Relaxed surfaces of Hf3SbAs2Si3 (C2/m)

Miller indices refer to the conventional cell with roughly a = 15.4 Å, b = 5.1 Å, c = 8.4 Å, beta = 90.0°. A slab's termination, or an adsorbate's site, needn't be the most stable one. Unless it was free, the lattice is the bulk crystal's, which may come from another functional.

A (001) slab (8 As, 12 Hf, 4 Sb and 12 Si atoms), relaxed in RPBE:
36
Lattice="5.1915 0 0 2.5957 7.773 0 0 0 30.2374" pbc="T T F"
Sb 5.191 1.289 7.188
As 2.596 3.881 7.929
As 5.191 6.48 7.952
Hf 2.596 1.293 8.722
Hf 5.191 3.901 8.708
Hf 2.596 6.458 8.721
Si 1.298 0.005 10.881
Si 3.893 0.005 10.881
Si 1.304 2.591 10.862
Si 3.888 2.591 10.862
Si 3.89 5.177 10.921
Si 6.493 5.177 10.921
Hf 5.191 1.368 12.986
Hf 5.191 6.487 13.023
Hf 2.596 3.803 13.054
As 2.596 1.27 14.093
As 5.191 3.901 14.133
Sb 2.596 6.47 14.251
Sb 5.191 1.327 15.987
As 2.596 3.897 16.104
As 5.191 6.528 16.144
Hf 2.596 1.311 17.214
Hf 5.191 3.995 17.184
Hf 2.596 6.429 17.251
Si 1.294 2.621 19.316
Si 3.897 2.621 19.316
Si 1.298 0.02 19.356
Si 3.893 0.02 19.356
Si 3.899 5.207 19.376
Si 6.484 5.207 19.376
Hf 5.191 1.34 21.516
Hf 2.596 3.897 21.529
Hf 5.191 6.504 21.515
As 2.596 1.318 22.285
As 5.191 3.916 22.308
Sb 2.596 6.509 23.049

A (001) slab with H added as an adsorbate (16 As, 1 H, 24 Hf, 8 Sb and 24 Si atoms), relaxed in RPBE with the first 36 atoms held:
73
Lattice="2.5957 7.773 0 -10.3829 0 0 0 0 30.2374" pbc="T T F"
Sb -5.191 1.289 5.938
Sb 0 1.289 5.938
As -7.787 3.881 6.679
As -2.596 3.881 6.679
As -5.191 6.48 6.702
As 0 6.48 6.702
Hf -7.787 1.293 7.472
Hf -2.596 1.293 7.472
Hf -5.191 3.901 7.458
Hf 0 3.901 7.458
Hf -7.787 6.458 7.471
Hf -2.596 6.458 7.471
Si -9.085 0.005 9.631
Si -6.489 0.005 9.631
Si -3.893 0.005 9.631
Si -1.298 0.005 9.631
Si -9.079 2.591 9.612
Si -6.495 2.591 9.612
Si -3.888 2.591 9.612
Si -1.304 2.591 9.612
Si -6.493 5.177 9.671
Si -3.89 5.177 9.671
Si -1.302 5.177 9.671
Si 1.302 5.177 9.671
Hf -5.191 1.368 11.736
Hf 0 1.368 11.736
Hf -7.787 3.803 11.804
Hf -2.596 3.803 11.804
Hf -5.191 6.487 11.773
Hf 0 6.487 11.773
As -7.787 1.27 12.843
As -2.596 1.27 12.843
As -5.191 3.901 12.883
As 0 3.901 12.883
Sb -7.787 6.47 13.001
Sb -2.596 6.47 13.001
Sb -5.196 1.327 14.743
Sb -0.004 1.328 14.741
As -7.795 3.898 14.852
As -2.598 3.897 14.851
As -5.195 6.539 14.88
As -0.003 6.533 14.885
Hf -5.197 4.001 15.922
Hf -0.006 3.998 15.932
Hf -7.791 1.317 15.971
Hf -2.6 1.314 15.971
Hf -7.787 6.432 16.009
Hf -2.604 6.428 16.004
Si -9.082 0.018 18.11
Si -6.493 0.015 18.103
Si -3.904 0.016 18.103
Si -1.303 0.022 18.108
Si -9.094 2.632 18.071
Si -6.478 2.631 18.077
Si -3.914 2.632 18.076
Si -1.298 2.633 18.069
Si -6.477 5.205 18.138
Si -3.914 5.205 18.136
Si -1.291 5.211 18.121
Si 1.283 5.214 18.125
Hf -5.196 1.324 20.26
Hf -0.004 1.357 20.27
Hf -7.807 3.906 20.274
Hf -2.587 3.9 20.272
Hf -5.194 6.511 20.282
Hf -0.004 6.514 20.277
As -7.783 1.329 21.039
As -2.606 1.332 21.043
As -0.006 3.923 21.074
As -5.196 3.907 21.297
Sb -7.784 6.511 21.757
Sb -2.605 6.507 21.768
H -5.19 3.878 22.825

A (001) slab with H added as an adsorbate (16 As, 1 H, 24 Hf, 8 Sb and 24 Si atoms), relaxed in RPBE with the first 36 atoms held:
73
Lattice="2.5957 7.773 0 -10.3829 0 0 0 0 30.2374" pbc="T T F"
Sb -5.191 1.289 5.938
Sb 0 1.289 5.938
As -7.787 3.881 6.679
As -2.596 3.881 6.679
As -5.191 6.48 6.702
As 0 6.48 6.702
Hf -7.787 1.293 7.472
Hf -2.596 1.293 7.472
Hf -5.191 3.901 7.458
Hf 0 3.901 7.458
Hf -7.787 6.458 7.471
Hf -2.596 6.458 7.471
Si -9.085 0.005 9.631
Si -6.489 0.005 9.631
Si -3.893 0.005 9.631
Si -1.298 0.005 9.631
Si -9.079 2.591 9.612
Si -6.495 2.591 9.612
Si -3.888 2.591 9.612
Si -1.304 2.591 9.612
Si -6.493 5.177 9.671
Si -3.89 5.177 9.671
Si -1.302 5.177 9.671
Si 1.302 5.177 9.671
Hf -5.191 1.368 11.736
Hf 0 1.368 11.736
Hf -7.787 3.803 11.804
Hf -2.596 3.803 11.804
Hf -5.191 6.487 11.773
Hf 0 6.487 11.773
As -7.787 1.27 12.843
As -2.596 1.27 12.843
As -5.191 3.901 12.883
As 0 3.901 12.883
Sb -7.787 6.47 13.001
Sb -2.596 6.47 13.001
Sb -5.191 1.327 14.742
Sb 0 1.326 14.74
As -7.788 3.895 14.852
As -2.597 3.893 14.853
As -5.192 6.526 14.881
As 0.001 6.527 14.88
Hf -5.195 3.992 15.937
Hf 0.002 3.992 15.934
Hf -7.788 1.308 15.965
Hf -2.594 1.309 15.968
Hf -7.787 6.429 16.003
Hf -2.595 6.428 15.997
Si -9.087 0.007 18.108
Si -6.488 0.014 18.096
Si -3.896 0.015 18.097
Si -1.294 0.01 18.107
Si -9.089 2.621 18.061
Si -6.487 2.614 18.065
Si -3.898 2.62 18.069
Si -1.292 2.627 18.065
Si -6.487 5.213 18.127
Si -3.897 5.207 18.116
Si -1.293 5.208 18.116
Si 1.294 5.217 18.127
Hf -5.195 1.344 20.26
Hf 0.002 1.393 20.261
Hf -7.789 3.842 20.274
Hf -2.593 3.889 20.274
Hf -5.128 6.497 20.266
Hf -0.062 6.504 20.266
As -2.597 1.312 21.036
As -7.786 1.29 21.088
As -5.192 3.918 21.067
As -0.001 3.94 21.119
Sb -7.787 6.506 21.577
Sb -2.595 6.508 21.823
H -7.785 6.498 23.29

A (001) slab with OH added as an adsorbate (16 As, 1 H, 24 Hf, 1 O, 8 Sb and 24 Si atoms), relaxed in RPBE with the first 36 atoms held:
74
Lattice="2.5957 7.773 0 -10.3829 0 0 0 0 30.2374" pbc="T T F"
Sb -5.191 1.289 5.938
Sb 0 1.289 5.938
As -7.787 3.881 6.679
As -2.596 3.881 6.679
As -5.191 6.48 6.702
As 0 6.48 6.702
Hf -7.787 1.293 7.472
Hf -2.596 1.293 7.472
Hf -5.191 3.901 7.458
Hf 0 3.901 7.458
Hf -7.787 6.458 7.471
Hf -2.596 6.458 7.471
Si -9.085 0.005 9.631
Si -6.489 0.005 9.631
Si -3.893 0.005 9.631
Si -1.298 0.005 9.631
Si -9.079 2.591 9.612
Si -6.495 2.591 9.612
Si -3.888 2.591 9.612
Si -1.304 2.591 9.612
Si -6.493 5.177 9.671
Si -3.89 5.177 9.671
Si -1.302 5.177 9.671
Si 1.302 5.177 9.671
Hf -5.191 1.368 11.736
Hf 0 1.368 11.736
Hf -7.787 3.803 11.804
Hf -2.596 3.803 11.804
Hf -5.191 6.487 11.773
Hf 0 6.487 11.773
As -7.787 1.27 12.843
As -2.596 1.27 12.843
As -5.191 3.901 12.883
As 0 3.901 12.883
Sb -7.787 6.47 13.001
Sb -2.596 6.47 13.001
Sb -5.205 1.326 14.745
Sb 0.001 1.328 14.74
As -2.596 3.903 14.848
As -7.789 3.891 14.855
As -5.194 6.526 14.877
As 0.009 6.532 14.874
Hf -5.204 3.993 15.93
Hf 0.008 4.003 15.935
Hf -7.796 1.297 15.979
Hf -2.6 1.324 15.95
Hf -7.776 6.425 16.008
Hf -2.597 6.426 15.994
Si -1.311 0.05 18.044
Si -1.3 2.655 18.046
Si -3.909 0.031 18.084
Si -9.103 2.609 18.079
Si -6.492 2.604 18.075
Si -3.91 2.63 18.059
Si -3.904 5.202 18.116
Si -1.252 5.242 18.102
Si 1.312 5.227 18.143
Si -6.504 7.766 18.135
Si -3.905 7.755 18.098
Si -6.477 5.185 18.177
Hf -5.265 1.265 20.228
Hf -2.533 3.979 20.228
Hf -0.112 1.343 20.268
Hf -7.755 3.752 20.321
Hf -5.092 6.429 20.329
Hf 0.07 6.647 20.278
As -2.722 1.483 21.036
As 0.076 4.007 21.011
As -7.892 1.196 21.114
As -5.089 3.779 21.249
O 1.913 7.244 21.234
H -7.77 6.557 21.399
Sb -2.529 6.516 21.786
Sb -6.555 5.152 22.813

A (001) slab with OH added as an adsorbate (16 As, 1 H, 24 Hf, 1 O, 8 Sb and 24 Si atoms), relaxed in RPBE with the first 36 atoms held:
74
Lattice="2.5957 7.773 0 -10.3829 0 0 0 0 30.2374" pbc="T T F"
Sb -5.191 1.289 5.938
Sb 0 1.289 5.938
As -7.787 3.881 6.679
As -2.596 3.881 6.679
As -5.191 6.48 6.702
As 0 6.48 6.702
Hf -7.787 1.293 7.472
Hf -2.596 1.293 7.472
Hf -5.191 3.901 7.458
Hf 0 3.901 7.458
Hf -7.787 6.458 7.471
Hf -2.596 6.458 7.471
Si -9.085 0.005 9.631
Si -6.489 0.005 9.631
Si -3.893 0.005 9.631
Si -1.298 0.005 9.631
Si -9.079 2.591 9.612
Si -6.495 2.591 9.612
Si -3.888 2.591 9.612
Si -1.304 2.591 9.612
Si -6.493 5.177 9.671
Si -3.89 5.177 9.671
Si -1.302 5.177 9.671
Si 1.302 5.177 9.671
Hf -5.191 1.368 11.736
Hf 0 1.368 11.736
Hf -7.787 3.803 11.804
Hf -2.596 3.803 11.804
Hf -5.191 6.487 11.773
Hf 0 6.487 11.773
As -7.787 1.27 12.843
As -2.596 1.27 12.843
As -5.191 3.901 12.883
As 0 3.901 12.883
Sb -7.787 6.47 13.001
Sb -2.596 6.47 13.001
Sb -5.189 1.329 14.743
Sb 0.001 1.323 14.736
As -7.786 3.891 14.844
As -2.609 3.895 14.858
As -5.185 6.526 14.875
As -0.003 6.526 14.868
Hf -0.007 3.988 15.92
Hf -7.788 1.302 15.967
Hf -2.592 1.306 15.97
Hf -5.197 3.994 15.95
Hf -7.78 6.435 15.988
Hf -2.599 6.433 16.009
Si 1.268 5.195 18.047
Si -9.08 0.015 18.136
Si -6.486 0.018 18.125
Si -3.878 0.007 18.099
Si -1.285 0.008 18.085
Si -9.092 2.612 18.072
Si -6.497 2.625 18.08
Si -3.9 2.616 18.076
Si -1.299 2.616 18.083
Si -6.491 5.217 18.108
Si -3.899 5.214 18.139
Si -1.304 5.201 18.123
Hf -7.902 3.998 20.241
Hf -5.138 1.345 20.252
Hf 0.018 1.375 20.296
Hf -2.609 3.864 20.284
Hf 0.072 6.41 20.253
Hf -5.158 6.527 20.319
O -8.244 6.048 20.939
As -2.545 1.234 21.061
As -5.269 3.96 21.068
As -7.701 1.43 21.177
As -0.067 3.867 21.235
Sb -2.559 6.5 21.706
H -7.906 6.388 21.801
Sb -9.001 0.161 22.945
